Relaxed point defects in BeSnAsP (Cc)

Each is one defect in a periodic cell, named by the atoms that it adds and removes. Nearby atoms may have rearranged, and its site needn't be the most stable one. Unless it was free, the lattice is the bulk crystal's, which may come from another functional.

Si in place of one As atom (As11Be12P12SiSn12, charge +1), loosely relaxed in r2SCAN:
48
Lattice="-3.8721 -7.7935 5.5333 3.8721 -7.7935 -5.5333 7.8281 -3.8967 5.5293" pbc="T T T"
Be 1.96 -8.733 -2.757
Sn 2.004 -4.875 -2.77
Sn 5.967 -8.772 -2.688
P 4.149 -12.465 -1.376
As 3.73 -8.968 -1.36
Be 3.901 -10.779 -0.009
Sn 7.92 -10.767 0.021
Sn 0.085 -10.646 0.015
Sn 3.964 -6.775 0.011
Sn 0.111 -2.888 0.029
P 6.19 -14.856 1.356
P 10.041 -10.92 1.439
P 2.187 -10.789 1.394
As 5.705 -10.538 1.367
P 6.096 -7.027 1.354
As 1.758 -6.542 1.36
P 2.2 -3.05 1.433
Si 2.2 -14.211 1.812
Be 5.903 -16.527 2.734
Sn 6.011 -12.741 2.697
Be 5.865 -8.714 2.723
Sn -1.805 -4.925 2.747
Sn 5.954 -4.929 2.742
Be 1.773 -12.318 2.809
Sn 2.018 -8.692 2.778
Be 1.963 -4.766 2.767
As 3.723 -13.037 3.991
P 8.062 -12.468 4.139
As 7.638 -8.948 4.133
P 4.165 -8.612 4.102
As 3.773 -5.124 4.131
As 7.71 -16.732 4.154
P 4.238 -16.473 4.188
P 0.175 -12.405 4.22
As -0.171 -8.92 4.171
Be 7.54 -18.58 5.344
Be 3.928 -14.77 5.495
Be 7.812 -10.771 5.494
Sn 3.969 -10.724 5.457
Be 3.988 -6.944 5.502
Be -0.024 -10.728 5.568
Sn 0.179 -6.757 5.578
As 5.695 -14.386 6.893
P 6.098 -10.936 6.861
As 1.816 -10.535 6.89
As 5.737 -6.627 6.91
Be 5.881 -12.578 8.275
P 4.192 -12.479 9.682

Si in place of one As atom (As23Be24P24SiSn24, charge -1), relaxed in r2SCAN:
96
Lattice="-11.7282 0 -5.5279 -0.0559 7.7935 -11.064 -0.0559 -7.7935 -11.064" pbc="T T T"
Sn -9.781 -0.913 -24.963
P -7.689 -0.775 -23.51
Be -11.81 -2.987 -22.113
Be -7.913 0.899 -22.122
Sn -11.717 0.998 -22.142
Sn -3.918 1.007 -22.124
As -10.007 -2.705 -20.74
P -9.62 0.772 -20.743
P -1.813 0.769 -20.748
As -6.121 1.198 -20.74
Sn -9.738 -4.9 -19.358
Sn -5.856 -1.003 -19.365
Sn -9.754 2.894 -19.371
Be -9.847 -0.901 -19.349
Be -2.036 -0.901 -19.344
Be -5.947 2.998 -19.349
P -7.636 -4.681 -17.977
As -8.047 -1.192 -17.97
As -0.225 -1.202 -17.987
P -11.552 -0.771 -17.967
P -3.755 -0.77 -17.976
As -4.143 2.705 -17.981
P -7.655 3.132 -17.973
Be -11.772 -6.88 -16.581
Be -7.881 -3.006 -16.589
Sn -11.679 -2.9 -16.6
Sn -3.892 -2.89 -16.603
Be -11.776 0.912 -16.585
Be -3.983 0.904 -16.584
Sn -7.787 1.012 -16.603
Be -7.893 4.809 -16.584
Sn -11.667 4.912 -16.593
Sn -3.885 4.905 -16.604
Si -10.039 -6.538 -15.214
P -9.585 -3.138 -15.202
P -1.792 -3.124 -15.214
As -6.083 -2.709 -15.208
P -5.691 0.771 -15.208
As -9.978 1.207 -15.207
As -2.18 1.192 -15.212
P -9.583 4.68 -15.189
P -1.793 4.672 -15.209
As -6.083 5.096 -15.213
Sn -5.827 -4.918 -13.842
Be -9.838 -4.81 -13.814
Be -2.026 -4.794 -13.824
Sn -9.717 -1.007 -13.849
Sn -1.92 -1.005 -13.836
Be -5.918 -0.905 -13.817
Sn -5.826 2.895 -13.837
Be -9.816 3.005 -13.816
Be -2.018 2.995 -13.82
Be -5.921 6.903 -13.817
As -8.026 -5.091 -12.452
As -0.225 -5.087 -12.463
P -11.531 -4.655 -12.424
P -3.731 -4.67 -12.442
As -4.112 -1.191 -12.446
P -7.625 -0.77 -12.44
As -8.015 2.708 -12.443
As -0.216 2.716 -12.447
P -11.523 3.129 -12.436
P -3.725 3.124 -12.441
As -4.118 6.605 -12.446
Be -3.954 -2.995 -11.052
Sn -7.751 -2.897 -11.075
Be -7.849 0.906 -11.052
Sn -11.649 1.006 -11.065
Sn -3.855 1.003 -11.067
Be -3.95 4.804 -11.054
Sn -7.759 4.913 -11.077
P -5.656 -3.116 -9.671
As -9.947 -2.698 -9.678
As -2.148 -2.705 -9.684
P -9.553 0.773 -9.673
P -1.753 0.772 -9.679
As -6.048 1.197 -9.681
P -5.657 4.673 -9.682
As -2.146 5.096 -9.684
Sn -1.886 -4.903 -8.308
Sn -5.799 -0.995 -8.295
Be -9.782 -0.901 -8.276
Be -1.986 -0.904 -8.287
Sn -1.888 2.898 -8.31
Be -5.885 3.001 -8.291
As -7.982 -1.171 -6.901
As -0.18 -1.19 -6.919
P -11.495 -0.761 -6.906
P -3.692 -0.767 -6.911
As -4.083 2.706 -6.919
Be -0.03 -2.986 -5.513
Be -3.924 0.906 -5.52
Sn -7.813 1.024 -5.473
P -5.637 0.769 -4.166
As -2.121 1.193 -4.151
Sn -1.862 -1.004 -2.766

Si in place of one As atom (As23Be24P24SiSn24, atomic moments summing to 0.5 μB), loosely relaxed in r2SCAN:
96
Lattice="-11.7282 0 -5.5279 -0.0559 7.7935 -11.064 -0.0559 -7.7935 -11.064" pbc="T T T"
Sn -9.786 -0.969 -24.959
P -7.688 -0.79 -23.521
Be -11.806 -2.995 -22.114
Be -7.921 0.881 -22.137
Sn -11.711 0.997 -22.143
Sn -3.916 1.009 -22.125
As -6.123 1.191 -20.753
As -10.005 -2.71 -20.744
P -9.611 0.768 -20.747
P -1.808 0.772 -20.724
Sn -9.717 -4.902 -19.364
Sn -5.851 -1.011 -19.373
Be -9.839 -0.905 -19.353
Sn -9.746 2.886 -19.369
Be -5.951 2.997 -19.359
Be -2.038 -0.915 -19.341
P -7.618 -4.681 -17.975
As -8.042 -1.19 -17.978
As -0.229 -1.206 -17.986
P -11.544 -0.763 -17.978
P -3.75 -0.772 -17.977
As -4.153 2.715 -17.979
P -7.646 3.124 -17.976
Be -7.872 -3.002 -16.595
Sn -11.685 -2.872 -16.595
Sn -3.878 -2.894 -16.6
Be -11.776 0.912 -16.59
Be -3.982 0.906 -16.591
Sn -7.784 1.008 -16.601
Be -7.885 4.799 -16.587
Sn -11.671 4.898 -16.587
Sn -3.883 4.91 -16.593
Si -9.978 -6.55 -15.19
P -9.58 -3.109 -15.213
P -1.775 -3.123 -15.204
As -6.078 -2.71 -15.212
P -5.681 0.773 -15.213
As -9.981 1.203 -15.216
As -2.179 1.194 -15.223
P -9.573 4.657 -15.198
P -1.782 4.681 -15.198
As -6.081 5.084 -15.21
Sn -5.817 -4.921 -13.852
Be -2.02 -4.796 -13.816
Be -9.872 -4.723 -13.807
Sn -9.721 -0.99 -13.842
Sn -1.916 -0.998 -13.84
Be -5.915 -0.903 -13.824
Sn -5.816 2.889 -13.834
Be -9.811 2.991 -13.819
Be -2.015 2.995 -13.824
Be -5.921 6.894 -13.824
As -8.035 -5.118 -12.484
As -4.115 -1.187 -12.453
As -0.216 2.714 -12.454
As -0.191 -5.074 -12.442
P -11.537 -4.651 -12.421
P -3.722 -4.672 -12.439
P -7.619 -0.778 -12.448
As -8.013 2.699 -12.449
P -11.512 3.125 -12.44
P -3.714 3.123 -12.446
As -4.11 6.609 -12.443
Be -0.111 -6.867 -11.061
Be -3.957 -2.989 -11.061
Sn -7.766 -2.905 -11.086
Be -7.844 0.899 -11.053
Sn -11.645 1.008 -11.067
Sn -3.852 1.006 -11.072
Be -3.948 4.798 -11.058
Sn -7.753 4.895 -11.073
P -5.659 -3.127 -9.69
As -9.951 -2.707 -9.677
As -2.157 -2.703 -9.682
P -9.544 0.771 -9.675
P -1.748 0.776 -9.684
As -6.046 1.189 -9.684
P -5.646 4.667 -9.684
As -2.148 5.086 -9.685
Sn -1.898 -4.895 -8.296
Sn -5.793 -1.008 -8.306
Be -9.77 -0.897 -8.276
Be -1.983 -0.897 -8.292
Sn -1.88 2.892 -8.306
Be -5.878 2.993 -8.292
As -7.974 -1.183 -6.908
As -0.187 -1.186 -6.917
P -11.464 -0.764 -6.883
P -3.686 -0.776 -6.919
As -4.074 2.707 -6.917
Be -0.034 -2.975 -5.507
Be -3.915 0.898 -5.525
Sn -7.769 1.012 -5.495
P -5.614 0.761 -4.164
As -2.111 1.195 -4.144
Sn -1.853 -0.996 -2.755

Zn in place of one Sn atom (As12Be12P12Sn11Zn, charge -2), relaxed in r2SCAN:
48
Lattice="-3.8721 -7.7935 5.5333 3.8721 -7.7935 -5.5333 7.8281 -3.8967 5.5293" pbc="T T T"
Sn 5.94 -8.805 -2.755
Zn 2.072 -4.935 -2.774
P 4.136 -12.481 -1.383
As 3.733 -8.957 -1.38
Sn 0.105 -2.97 -0.062
Be 3.901 -10.782 -0.01
Sn 4.008 -6.717 -0.05
Sn 0.027 -10.678 0.054
Sn 7.978 -10.672 0.063
P 6.112 -14.796 1.39
As 1.792 -14.408 1.385
P 2.192 -10.904 1.382
As 5.709 -10.51 1.368
P 6.1 -7.012 1.382
As 1.799 -6.613 1.357
P 2.205 -3.11 1.377
P 10.033 -10.83 1.459
Be 9.774 -12.571 2.725
Be 1.97 -4.805 2.746
Be 5.873 -16.497 2.763
Sn 5.975 -12.684 2.784
Be 1.929 -12.579 2.784
Sn 2.068 -8.792 2.761
Be 5.91 -8.706 2.782
Sn -1.849 -4.899 2.763
Sn 5.974 -4.913 2.772
As 7.776 -8.989 4.04
As 3.754 -12.867 4.139
P 0.175 -12.461 4.076
As -0.144 -8.972 4.133
P 4.176 -8.576 4.147
As 7.664 -16.764 4.162
P 4.174 -16.371 4.166
P 8.084 -12.484 4.154
As 3.765 -5.046 4.154
Be 7.792 -18.607 5.545
Be 0.038 -10.825 5.49
Sn 4.033 -10.686 5.531
Be 7.82 -10.743 5.474
Be 3.944 -6.882 5.519
Sn 0.124 -6.797 5.541
Be 3.977 -14.666 5.559
P 6.138 -10.911 6.917
As 1.822 -10.515 6.91
As 5.751 -6.611 6.899
As 5.714 -14.52 7.009
Be 5.873 -12.636 8.245
P 4.204 -12.489 9.689

Zn in place of one Sn atom (As12Be12P12Sn11Zn, atomic moments summing to 1.2 μB), relaxed in r2SCAN:
48
Lattice="-3.8721 -7.7935 5.5333 3.8721 -7.7935 -5.5333 7.8281 -3.8967 5.5293" pbc="T T T"
Sn 5.933 -8.801 -2.759
Be 1.948 -8.665 -2.765
Zn 2.123 -4.944 -2.758
P 4.139 -12.479 -1.385
As 3.731 -8.96 -1.385
Be 3.886 -10.783 -0.019
Sn 7.926 -10.682 0.017
Be 0.032 -6.883 -0.036
Sn 3.996 -6.738 -0.04
Sn 0.148 -2.928 -0.03
Sn 0.043 -10.691 0.054
P 6.115 -14.796 1.387
As 1.791 -14.41 1.387
P 2.189 -10.906 1.389
P 9.977 -10.833 1.431
As 5.685 -10.515 1.362
P 6.094 -7.003 1.374
As 1.809 -6.617 1.37
P 2.23 -3.112 1.386
Be 5.906 -8.704 2.725
Be 5.866 -16.489 2.76
Sn 5.957 -12.687 2.768
Be 1.929 -12.584 2.766
Sn 2.085 -8.796 2.764
Be -1.922 -8.726 2.78
Sn -1.838 -4.909 2.779
Sn 5.966 -4.908 2.77
Be 1.965 -4.804 2.751
As 7.659 -16.763 4.143
As 3.745 -12.876 4.144
P 0.166 -12.466 4.094
P 8.067 -12.493 4.141
As 7.739 -8.97 4.053
As 3.759 -5.065 4.14
P 4.169 -16.372 4.152
As -0.12 -8.969 4.153
P 4.201 -8.584 4.161
Be 3.94 -14.684 5.541
Be 0.059 -10.813 5.512
Sn 4.031 -10.698 5.533
Be 3.951 -6.871 5.518
Sn 0.129 -6.787 5.543
Be 7.801 -18.567 5.56
P 6.159 -10.925 6.89
As 1.834 -10.512 6.918
As 5.759 -6.613 6.882
As 5.68 -14.494 6.981
P 4.199 -12.475 9.694

Zn in place of one Sn atom (As12Be12P12Sn11Zn, charge -1, atomic moments summing to 0.6 μB), relaxed in r2SCAN:
48
Lattice="-3.8721 -7.7935 5.5333 3.8721 -7.7935 -5.5333 7.8281 -3.8967 5.5293" pbc="T T T"
Sn 5.941 -8.805 -2.763
Be 1.963 -8.649 -2.772
Zn 2.079 -4.981 -2.705
P 4.148 -12.474 -1.382
As 3.744 -8.95 -1.379
Be -0.01 -14.697 0.019
Be 3.904 -10.777 -0.009
Sn 0.056 -10.685 0.044
Sn 7.957 -10.677 0.044
Sn 4.008 -6.719 -0.043
Sn 0.124 -2.955 -0.035
P 6.118 -14.795 1.393
As 1.808 -14.407 1.386
P 2.203 -10.901 1.385
P 10.036 -10.821 1.417
As 5.707 -10.508 1.373
P 6.099 -7.013 1.388
As 1.808 -6.605 1.36
P 2.221 -3.112 1.382
Be 5.874 -16.492 2.763
Sn 5.974 -12.685 2.779
Be 1.935 -12.58 2.786
Sn 2.083 -8.784 2.76
Be -1.927 -8.74 2.775
Be 5.899 -8.707 2.782
Sn -1.831 -4.901 2.771
Sn 5.977 -4.908 2.772
Be 1.977 -4.804 2.752
As 7.777 -8.967 4.031
As 7.672 -16.767 4.147
P 0.19 -12.46 4.074
P 8.083 -12.473 4.148
As -0.117 -8.972 4.146
P 4.173 -16.373 4.159
As 3.766 -12.873 4.15
P 4.184 -8.576 4.158
As 3.769 -5.055 4.152
Be 0.049 -10.827 5.504
Be 7.841 -10.755 5.498
Sn 4.034 -10.687 5.537
Be 3.943 -6.878 5.525
Sn 0.136 -6.788 5.539
Be 3.959 -14.688 5.556
P 6.151 -10.927 6.908
As 1.831 -10.513 6.917
As 5.757 -6.597 6.896
As 5.712 -14.507 6.981
P 4.211 -12.49 9.69

Ge in place of one As atom (As23Be24GeP24Sn24, charge -1), relaxed in r2SCAN:
96
Lattice="-11.7282 0 -5.5279 -0.0559 7.7935 -11.064 -0.0559 -7.7935 -11.064" pbc="T T T"
Sn -9.78 -0.919 -24.961
P -7.689 -0.775 -23.512
Be -7.916 0.898 -22.123
Sn -11.717 0.994 -22.145
Sn -3.926 1.005 -22.118
P -1.817 0.77 -20.75
As -10.007 -2.71 -20.74
P -9.619 0.774 -20.742
As -6.127 1.199 -20.742
Sn -5.853 -0.998 -19.37
Be -9.845 -0.903 -19.351
Sn -9.747 2.895 -19.367
Be -5.947 3 -19.35
Sn -9.736 -4.9 -19.348
Be -2.036 -0.902 -19.346
P -7.625 -4.685 -17.976
As -8.047 -1.19 -17.972
As -0.227 -1.205 -17.988
P -11.547 -0.775 -17.967
P -3.752 -0.767 -17.978
As -4.143 2.712 -17.982
P -7.65 3.133 -17.97
Be -7.88 -3.007 -16.592
Be -0.084 -2.986 -16.585
Sn -11.675 -2.901 -16.595
Sn -3.888 -2.885 -16.603
Be -11.777 0.911 -16.587
Be -3.981 0.908 -16.587
Sn -7.789 1.013 -16.599
Be -7.893 4.813 -16.586
Sn -11.666 4.917 -16.589
Sn -3.891 4.906 -16.601
Ge -10.072 -6.511 -15.213
P -9.579 -3.131 -15.199
P -1.79 -3.123 -15.212
As -6.084 -2.713 -15.208
P -5.686 0.775 -15.208
As -9.982 1.209 -15.206
As -2.179 1.193 -15.213
P -9.579 4.681 -15.189
P -1.794 4.675 -15.209
As -6.086 5.094 -15.212
Sn -5.828 -4.922 -13.838
Be -9.832 -4.782 -13.792
Be -2.028 -4.794 -13.827
Sn -9.717 -1.001 -13.849
Sn -1.918 -1.005 -13.836
Be -5.921 -0.904 -13.82
Sn -5.821 2.898 -13.834
Be -9.812 3.008 -13.818
Be -2.017 2.997 -13.821
Be -5.922 6.905 -13.82
As -0.231 -5.079 -12.469
As -4.121 6.613 -12.45
As -8.024 -5.084 -12.446
P -11.531 -4.653 -12.415
P -3.729 -4.676 -12.441
As -4.117 -1.19 -12.447
P -7.623 -0.775 -12.438
As -8.015 2.714 -12.439
As -0.217 2.72 -12.446
P -11.516 3.129 -12.435
P -3.72 3.131 -12.441
Be -0.072 -6.886 -11.078
Be -3.949 -2.997 -11.056
Sn -7.749 -2.898 -11.06
Be -7.846 0.906 -11.054
Sn -11.652 1.011 -11.059
Sn -3.854 1.009 -11.069
Be -3.95 4.813 -11.057
Sn -7.753 4.92 -11.069
P -5.646 -3.116 -9.672
As -9.951 -2.699 -9.676
As -2.148 -2.71 -9.679
P -9.547 0.779 -9.673
P -1.751 0.778 -9.677
As -6.048 1.19 -9.677
P -5.649 4.676 -9.679
As -2.147 5.091 -9.684
Sn -1.884 -4.911 -8.301
Sn -5.799 -1.006 -8.287
Be -9.775 -0.899 -8.28
Be -1.982 -0.903 -8.289
Sn -1.888 2.898 -8.297
Be -5.883 3.002 -8.293
As -7.979 -1.164 -6.9
As -0.18 -1.184 -6.916
P -11.491 -0.767 -6.913
P -3.687 -0.771 -6.912
As -4.086 2.708 -6.915
Be -0.034 -2.983 -5.511
Be -3.92 0.904 -5.521
Sn -7.806 1.022 -5.467
P -5.628 0.771 -4.167
As -2.123 1.188 -4.148
Sn -1.863 -1.006 -2.764

Ge in place of one As atom (As23Be24GeP24Sn24, charge +1), loosely relaxed in r2SCAN:
96
Lattice="-11.7282 0 -5.5279 -0.0559 7.7935 -11.064 -0.0559 -7.7935 -11.064" pbc="T T T"
Sn -9.823 -1.025 -24.959
P -7.703 -0.794 -23.537
Be -11.805 -3.015 -22.1
Be -7.939 0.849 -22.144
Sn -11.714 0.992 -22.143
Sn -3.928 0.996 -22.132
As -6.125 1.183 -20.751
As -10.001 -2.711 -20.743
P -9.617 0.755 -20.745
P -1.802 0.754 -20.708
Sn -9.693 -4.91 -19.381
Sn -5.853 -1.027 -19.372
Sn -9.747 2.884 -19.378
Be -5.96 2.996 -19.365
Be -9.84 -0.916 -19.349
Be -2.052 -0.939 -19.335
P -7.606 -4.661 -17.986
As -8.039 -1.195 -17.976
As -0.243 -1.222 -17.972
P -11.549 -0.766 -17.984
P -3.755 -0.784 -17.975
As -4.157 2.694 -17.991
P -7.653 3.12 -17.985
Be -7.867 -3.001 -16.587
Sn -11.686 -2.854 -16.58
Sn -3.873 -2.905 -16.594
Be -11.78 0.907 -16.594
Be -3.982 0.894 -16.591
Sn -7.783 1.007 -16.605
Be -7.883 4.791 -16.596
Sn -11.688 4.868 -16.6
Sn -3.891 4.899 -16.612
P -9.576 -3.061 -15.201
P -1.766 -3.135 -15.188
As -6.068 -2.709 -15.209
P -5.683 0.763 -15.22
As -9.983 1.22 -15.23
As -2.181 1.189 -15.228
P -9.584 4.641 -15.224
P -1.798 4.668 -15.206
As -6.08 5.081 -15.217
Ge -9.903 -6.475 -15.098
Sn -5.809 -4.925 -13.86
Be -2.033 -4.814 -13.805
Be -9.93 -4.631 -13.788
Sn -1.924 -1 -13.841
Sn -9.729 -0.95 -13.836
Be -5.914 -0.903 -13.823
Sn -5.819 2.881 -13.845
Be -9.816 2.989 -13.818
Be -2.02 2.985 -13.828
Be -5.941 6.885 -13.837
As -8.031 -5.148 -12.494
As -4.114 -1.192 -12.453
P -7.622 -0.774 -12.455
As -8.012 2.688 -12.457
As -0.219 2.694 -12.471
P -3.721 3.112 -12.454
As -0.128 -5.084 -12.399
P -3.714 -4.675 -12.428
P -11.563 -4.632 -12.391
P -11.518 3.128 -12.444
As -4.111 6.597 -12.442
Be -0.228 -6.947 -11.143
Be -3.968 -2.992 -11.059
Sn -7.778 -2.898 -11.102
Be -7.841 0.892 -11.051
Sn -11.646 1.012 -11.071
Sn -3.853 1.002 -11.073
Be -3.953 4.775 -11.063
Sn -7.764 4.883 -11.089
P -5.673 -3.136 -9.702
As -9.953 -2.708 -9.684
As -2.162 -2.701 -9.685
P -9.548 0.764 -9.682
P -1.752 0.768 -9.691
As -6.046 1.192 -9.687
P -5.653 4.663 -9.7
As -2.155 5.078 -9.688
Sn -1.901 -4.888 -8.298
Sn -5.8 -1.009 -8.314
Be -9.772 -0.903 -8.285
Be -1.989 -0.896 -8.291
Sn -1.884 2.879 -8.311
Be -5.876 2.99 -8.299
As -7.976 -1.188 -6.913
As -0.191 -1.182 -6.917
P -11.474 -0.79 -6.899
P -3.695 -0.781 -6.928
As -4.068 2.702 -6.916
Be -0.047 -2.963 -5.493
Be -3.918 0.885 -5.53
Sn -7.737 1.016 -5.543
P -5.603 0.753 -4.163
As -2.102 1.204 -4.137
Sn -1.877 -1.01 -2.781

Ge in place of one As atom (As23Be24GeP24Sn24, atomic moments summing to 0.6 μB), relaxed in r2SCAN:
96
Lattice="-11.7282 0 -5.5279 -0.0559 7.7935 -11.064 -0.0559 -7.7935 -11.064" pbc="T T T"
Sn -9.793 -0.988 -24.955
P -7.695 -0.791 -23.52
Be -7.928 0.879 -22.136
Sn -11.717 0.993 -22.147
Sn -3.93 1.007 -22.128
As -10.007 -2.711 -20.741
P -9.619 0.768 -20.748
P -1.82 0.772 -20.725
As -6.13 1.189 -20.749
Sn -9.719 -4.903 -19.361
Sn -5.856 -1.013 -19.37
Be -9.846 -0.904 -19.352
Sn -9.752 2.887 -19.37
Be -5.957 2.997 -19.358
Be -2.042 -0.916 -19.339
P -7.617 -4.676 -17.981
As -8.049 -1.192 -17.978
As -0.235 -1.212 -17.982
P -11.552 -0.764 -17.978
P -3.755 -0.773 -17.979
As -4.156 2.71 -17.982
P -7.654 3.125 -17.979
Be -7.873 -3.002 -16.594
Be -0.083 -2.996 -16.58
Sn -11.69 -2.87 -16.592
Sn -3.884 -2.891 -16.601
Be -3.987 0.903 -16.59
Sn -7.788 1.008 -16.604
Be -7.889 4.798 -16.589
Sn -11.676 4.894 -16.587
Sn -3.892 4.908 -16.601
Ge -9.995 -6.513 -15.17
P -9.584 -3.096 -15.209
P -1.783 -3.123 -15.204
As -6.08 -2.71 -15.21
P -5.687 0.771 -15.214
As -9.985 1.209 -15.218
As -2.184 1.196 -15.224
P -9.579 4.648 -15.204
P -1.795 4.68 -15.201
As -6.086 5.085 -15.211
Sn -5.824 -4.922 -13.852
Be -2.028 -4.795 -13.817
Be -9.88 -4.681 -13.782
Sn -9.726 -0.979 -13.839
Sn -1.924 -0.998 -13.841
Be -5.919 -0.903 -13.821
Sn -5.823 2.887 -13.835
Be -9.816 2.991 -13.817
Be -2.021 2.996 -13.823
Be -5.927 6.894 -13.822
As -8.04 -5.114 -12.479
As -4.117 -1.185 -12.451
As -0.222 2.711 -12.456
As -0.195 -5.07 -12.443
P -3.728 -4.672 -12.44
P -11.552 -4.644 -12.412
P -7.624 -0.776 -12.447
As -8.017 2.698 -12.446
P -11.517 3.127 -12.439
P -3.722 3.122 -12.447
As -4.115 6.606 -12.443
Be -0.157 -6.879 -11.09
Be -3.963 -2.99 -11.061
Sn -7.768 -2.9 -11.085
Be -0.055 0.912 -11.06
Sn -11.647 1.012 -11.063
Sn -3.855 1.008 -11.07
Be -3.951 4.797 -11.057
Sn -7.758 4.897 -11.073
Be -7.847 0.899 -11.05
P -5.663 -3.129 -9.691
As -9.956 -2.705 -9.68
As -2.162 -2.699 -9.685
P -9.547 0.771 -9.673
P -1.753 0.775 -9.682
As -6.049 1.189 -9.682
P -5.65 4.667 -9.687
As -2.151 5.085 -9.683
Sn -1.904 -4.889 -8.3
Sn -5.799 -1.012 -8.305
Be -9.772 -0.898 -8.275
Be -1.988 -0.896 -8.288
Sn -1.886 2.89 -8.303
Be -5.879 2.997 -8.292
As -7.976 -1.181 -6.91
As -0.189 -1.182 -6.915
P -11.475 -0.769 -6.889
P -3.693 -0.775 -6.919
As -4.077 2.707 -6.915
Be -0.045 -2.97 -5.501
Be -3.917 0.897 -5.522
Sn -7.761 1.016 -5.506
P -5.613 0.76 -4.163
As -2.111 1.197 -4.144
Sn -1.863 -0.998 -2.76

Rh in place of one Sn atom (As12Be12P12RhSn11, charge -1), relaxed in r2SCAN:
48
Lattice="-3.8721 -7.7935 5.5333 3.8721 -7.7935 -5.5333 7.8281 -3.8967 5.5293" pbc="T T T"
Sn 5.957 -8.824 -2.802
Be 1.962 -8.624 -2.724
Rh 2.042 -4.941 -2.519
P 4.15 -12.477 -1.421
As 3.771 -8.959 -1.398
Sn 4.018 -6.695 -0.11
Sn 0.099 -2.969 -0.088
Be 3.915 -10.79 -0.048
Be -0.031 -14.62 0.087
Sn 0.044 -10.713 0.1
Sn 7.951 -10.672 0.09
As 1.808 -6.587 1.308
P 2.222 -3.128 1.316
P 6.119 -14.807 1.388
As 1.842 -14.402 1.381
P 2.241 -10.906 1.365
As 5.677 -10.532 1.367
P 6.066 -7.006 1.375
P 10.009 -10.647 1.592
Sn 2.055 -8.778 2.714
Be 5.767 -8.697 2.729
Be 1.984 -4.794 2.716
Be 5.862 -16.506 2.756
Sn 5.999 -12.704 2.78
Be 2.085 -12.598 2.759
Sn -1.848 -4.887 2.757
Sn 5.958 -4.907 2.772
P 0.286 -12.444 3.921
As 7.619 -9.002 3.928
As -0.136 -8.953 4.12
P 4.121 -8.574 4.145
As 7.665 -16.758 4.159
P 4.166 -16.404 4.159
As 3.836 -12.918 4.199
P 8.082 -12.511 4.186
As 3.76 -5.046 4.158
Be 0.042 -10.821 5.423
Be 7.816 -10.758 5.456
Sn 4.023 -10.693 5.527
Be 3.936 -6.876 5.514
Sn 0.152 -6.782 5.518
Be 3.959 -14.76 5.592
P 6.132 -10.93 6.908
As 1.808 -10.533 6.887
As 5.757 -6.569 6.88
As 5.703 -14.664 7.128
Be 5.857 -12.63 8.336
P 4.156 -12.451 9.743

Rh in place of one Sn atom (As12Be12P12RhSn11, charge +1), relaxed in r2SCAN:
48
Lattice="-3.8721 -7.7935 5.5333 3.8721 -7.7935 -5.5333 7.8281 -3.8967 5.5293" pbc="T T T"
Sn 5.935 -8.803 -2.764
Rh 2.054 -4.915 -2.776
Be 1.942 -8.675 -2.704
P 4.144 -12.476 -1.392
As 3.741 -8.976 -1.38
Be -0.009 -14.637 0.045
Be 3.9 -10.796 -0.022
Sn 0.082 -10.716 0.048
Sn 7.906 -10.677 0.028
Be 0.055 -6.908 -0.022
Sn 3.973 -6.771 -0.033
Sn 0.139 -2.892 -0.02
P 6.118 -14.805 1.388
As 1.817 -14.419 1.377
P 2.218 -10.908 1.392
As 5.681 -10.526 1.378
P 6.091 -6.994 1.372
As 1.809 -6.616 1.385
P 2.223 -3.111 1.378
P 9.99 -10.757 1.526
Be 5.85 -16.503 2.739
Be 1.939 -12.608 2.723
Be 5.887 -8.704 2.7
Sn 5.941 -12.707 2.77
Sn 2.111 -8.798 2.769
Be -1.919 -8.671 2.829
Sn -1.832 -4.897 2.774
Sn 5.965 -4.897 2.769
Be 1.975 -4.796 2.757
P 0.098 -12.483 4.006
As 7.826 -8.957 4.003
As 7.654 -16.769 4.136
As -0.1 -8.952 4.143
P 4.166 -16.388 4.155
As 3.741 -12.894 4.178
P 8.039 -12.51 4.164
P 4.228 -8.58 4.166
As 3.776 -5.066 4.156
Be 3.911 -14.724 5.533
Be -0.008 -10.786 5.478
Sn 4.032 -10.694 5.534
Be 3.95 -6.876 5.522
Sn 0.15 -6.78 5.536
P 6.158 -10.92 6.885
As 1.806 -10.537 6.874
As 5.757 -6.585 6.88
As 5.718 -14.538 7.075
P 4.184 -12.445 9.712

Rh in place of one Sn atom (As12Be12P12RhSn11, charge -3, atomic moments summing to 1.3 μB), loosely relaxed in r2SCAN:
48
Lattice="-3.8721 -7.7935 5.5333 3.8721 -7.7935 -5.5333 7.8281 -3.8967 5.5293" pbc="T T T"
Sn 5.965 -8.83 -2.778
Be 1.965 -8.631 -2.777
Rh 2.062 -4.928 -2.535
P 4.144 -12.478 -1.42
As 3.758 -8.957 -1.391
Sn 4.027 -6.67 -0.103
Sn 0.084 -3.005 -0.102
Be 3.922 -10.788 -0.04
Be -0.046 -14.672 0.08
Sn -0.005 -10.671 0.116
Sn 8.023 -10.696 0.105
As 1.788 -6.595 1.293
P 2.22 -3.132 1.322
P 6.12 -14.809 1.391
As 1.82 -14.406 1.382
P 2.234 -10.916 1.358
As 5.703 -10.521 1.351
P 6.097 -7.032 1.384
P 10.06 -10.688 1.598
Sn 2.049 -8.778 2.713
Be 5.815 -8.706 2.749
Be 1.973 -4.807 2.7
Be 5.874 -16.501 2.778
Sn 6.012 -12.69 2.789
Be 2.038 -12.593 2.758
Sn -1.872 -4.876 2.753
Sn 5.958 -4.926 2.77
P 0.274 -12.433 3.978
As 7.649 -9.022 3.975
As -0.157 -8.968 4.108
P 4.135 -8.568 4.136
As 3.741 -5.069 4.133
As 7.657 -16.759 4.188
P 4.185 -16.387 4.18
As 3.806 -12.9 4.166
P 8.11 -12.484 4.166
Be 0.052 -10.829 5.434
Be 7.797 -10.753 5.445
Sn 4.026 -10.688 5.52
Be 3.93 -6.883 5.508
Sn 0.142 -6.799 5.518
Be 3.975 -14.712 5.594
P 6.126 -10.909 6.914
As 1.819 -10.52 6.905
As 5.729 -6.567 6.889
As 5.676 -14.604 7.119
Be 5.837 -12.624 8.281
P 4.169 -12.47 9.727
